Relaxed surfaces of TaCo2Al5 (I4/mmm)

Miller indices refer to the conventional cell with roughly a = 3.9 Å, c = 14.4 Å. A slab's termination, or an adsorbate's site, needn't be the most stable one. Unless it was free, the lattice is the bulk crystal's, which may come from another functional.

A (001) slab (10 Al, 4 Co and 2 Ta atoms), relaxed in r2SCAN with the first 6 atoms held:
16
Lattice="3.8934 0 0 0 3.8934 0 0 0 27.0369" pbc="T T F"
Al 0 0 12.47
Ta 1.947 1.947 12.47
Al 1.947 0 14.567
Al 0 1.947 14.567
Co 1.947 1.947 15.94
Co 0 0 16.117
Al 1.947 0 7.497
Al 0 1.947 7.497
Co 0 0 8.797
Co 1.947 1.947 8.949
Al 1.947 0 10.389
Al 0 1.947 10.389
Al 1.947 0 17.51
Al 0 1.947 17.51
Ta 0 0 19.47
Al 1.947 1.947 19.755

A (114) slab (25 Al, 10 Co and 5 Ta atoms), relaxed in r2SCAN:
40
Lattice="5.5061 0 0 2.7531 8.9981 0 0 0 23.9983" pbc="T T F"
Al 1.349 1.49 7.348
Al 4.157 1.49 7.348
Al 2.753 3.982 7.449
Al 4.15 6.469 7.738
Al 6.862 6.469 7.738
Co 2.753 8.424 7.69
Co 5.506 8.587 7.745
Ta 5.506 3.923 7.774
Al 4.144 8.757 9.621
Al 6.868 8.757 9.621
Al 5.506 2.211 9.803
Co 5.506 6.676 9.761
Ta 2.753 2.27 9.852
Co 2.753 6.828 9.858
Al 4.133 4.754 10.001
Al 6.879 4.754 10.001
Al 4.127 7.064 11.801
Al 6.886 7.064 11.801
Co 2.753 4.99 11.917
Al 2.753 0.575 11.999
Ta 5.506 0.575 11.999
Co 5.506 5.157 12.081
Al 1.374 3.083 12.197
Al 4.133 3.083 12.197
Al 4.126 5.394 13.998
Al 6.886 5.394 13.998
Co 5.506 3.32 14.141
Ta 5.506 7.877 14.146
Co 2.753 3.472 14.237
Al 2.753 7.936 14.196
Al 1.391 1.391 14.378
Al 4.115 1.391 14.378
Ta 2.753 6.225 16.224
Co 2.753 1.561 16.253
Co 5.506 1.724 16.308
Al 1.397 3.679 16.26
Al 4.109 3.679 16.26
Al 5.506 6.166 16.549
Al 4.102 8.657 16.65
Al 6.91 8.657 16.65

A (116) slab (60 Al, 24 Co and 12 Ta atoms), relaxed in r2SCAN:
96
Lattice="5.5061 0 0 0 21.8049 0 0 0 25.6827" pbc="T T F"
Al 0 4.9 7.484
Ta 2.753 4.782 7.686
Al 1.412 7.196 8.093
Al 4.094 7.196 8.093
Al 1.39 18.233 8.123
Al 4.116 18.233 8.123
Co 0 20.057 8.342
Al 1.327 0.259 8.411
Al 4.179 0.259 8.411
Co 0 9.073 8.477
Al 1.355 11.119 8.516
Al 4.151 11.119 8.516
Co 2.753 20.168 8.458
Co 2.753 9.212 8.557
Al 2.753 2.527 9.057
Al 2.753 13.47 9.104
Ta 0 2.644 9.217
Ta 0 13.365 9.423
Al 1.363 15.793 9.801
Al 4.143 15.793 9.801
Al 1.393 5.003 9.984
Al 4.114 5.003 9.984
Co 2.753 17.759 9.99
Co 2.753 6.929 10.121
Co 0 17.856 10.09
Co 0 7.036 10.241
Al 1.371 19.894 10.323
Al 4.135 19.894 10.323
Al 1.395 8.977 10.427
Al 4.111 8.977 10.427
Al 0 0.481 10.933
Ta 2.753 0.502 11.004
Al 0 11.318 11.086
Ta 2.753 11.38 11.155
Al 1.382 2.886 11.696
Al 4.124 2.886 11.696
Al 1.378 13.776 11.771
Al 4.128 13.776 11.771
Co 0 15.713 11.804
Co 0 4.812 11.889
Co 2.753 15.846 11.957
Co 2.753 4.953 12.063
Al 1.368 17.776 12.071
Al 4.138 17.776 12.071
Al 1.375 6.877 12.2
Al 4.131 6.877 12.2
Ta 0 20.209 12.779
Al 2.753 20.199 12.778
Ta 0 9.276 12.904
Al 2.753 9.286 12.905
Al 1.375 0.803 13.483
Al 4.131 0.803 13.483
Co 2.753 2.727 13.619
Al 1.368 11.709 13.611
Al 4.138 11.709 13.611
Co 2.753 13.639 13.726
Co 0 2.868 13.794
Co 0 13.772 13.879
Al 1.378 15.709 13.912
Al 4.128 15.709 13.912
Al 1.382 4.794 13.987
Al 4.124 4.794 13.987
Ta 2.753 18.105 14.528
Al 0 18.167 14.597
Ta 2.753 7.178 14.678
Al 0 7.199 14.75
Al 1.395 20.508 15.256
Al 4.111 20.508 15.256
Co 0 0.644 15.442
Al 1.371 9.591 15.36
Al 4.135 9.591 15.36
Co 2.753 0.751 15.562
Co 0 11.628 15.593
Al 1.393 2.677 15.699
Al 4.114 2.677 15.699
Co 2.753 11.726 15.693
Al 1.363 13.692 15.882
Al 4.143 13.692 15.882
Ta 0 16.119 16.259
Ta 0 5.036 16.466
Al 2.753 5.153 16.626
Al 2.753 16.015 16.579
Co 2.753 20.273 17.125
Co 2.753 9.317 17.225
Al 1.355 18.366 17.167
Al 4.151 18.366 17.167
Co 0 20.412 17.205
Al 1.327 7.421 17.271
Al 4.179 7.421 17.271
Co 0 9.428 17.341
Al 1.412 0.484 17.59
Al 4.094 0.484 17.59
Al 1.39 11.251 17.56
Al 4.116 11.251 17.56
Ta 2.753 2.898 17.997
Al 0 2.78 18.199

A (101) slab (30 Al, 12 Co and 6 Ta atoms), relaxed in r2SCAN:
48
Lattice="7.6307 0 0 1.9866 7.5292 0 0 0 26.1664" pbc="T T F"
Al 8.94 5.697 7.561
Al 2.466 3.34 8.001
Al 3.495 7.169 7.983
Co 3.43 1.112 8.476
Co 4.353 4.886 8.458
Al 6.227 6.399 8.65
Al 5.248 2.652 8.71
Ta 6.606 0.241 9.369
Ta 7.62 4.063 9.373
Al 1.418 1.637 9.801
Al 2.463 5.392 9.939
Co 3.239 3.16 10.271
Co 4.242 6.946 10.264
Al 4.195 0.904 10.65
Al 5.178 4.677 10.632
Al 6.638 2.275 11.174
Al 7.594 6.05 11.186
Al 1.449 3.638 11.743
Al 2.451 7.413 11.752
Co 2.411 1.377 12.164
Co 3.424 5.137 12.185
Al 4.19 2.917 12.537
Al 5.183 6.69 12.539
Ta 5.644 0.524 13.083
Ta 6.637 4.289 13.083
Al 8.092 1.888 13.628
Al 9.085 5.66 13.629
Co 2.221 3.441 13.981
Co 3.234 7.2 14.002
Al 3.193 1.164 14.415
Al 4.195 4.939 14.423
Al 5.68 2.528 14.981
Al 6.637 6.302 14.993
Al 7.094 0.144 15.517
Al 8.097 3.9 15.535
Co 1.402 1.631 15.903
Co 2.405 5.418 15.895
Al 3.181 3.185 16.228
Al 4.226 6.941 16.366
Ta 4.682 0.807 16.798
Ta 5.655 4.515 16.794
Al 7.048 2.179 17.517
Al 8.027 5.926 17.457
Co 1.291 3.692 17.708
Co 2.214 7.465 17.69
Al 2.149 1.408 18.183
Al 3.178 5.238 18.166
Al 4.334 2.881 18.605
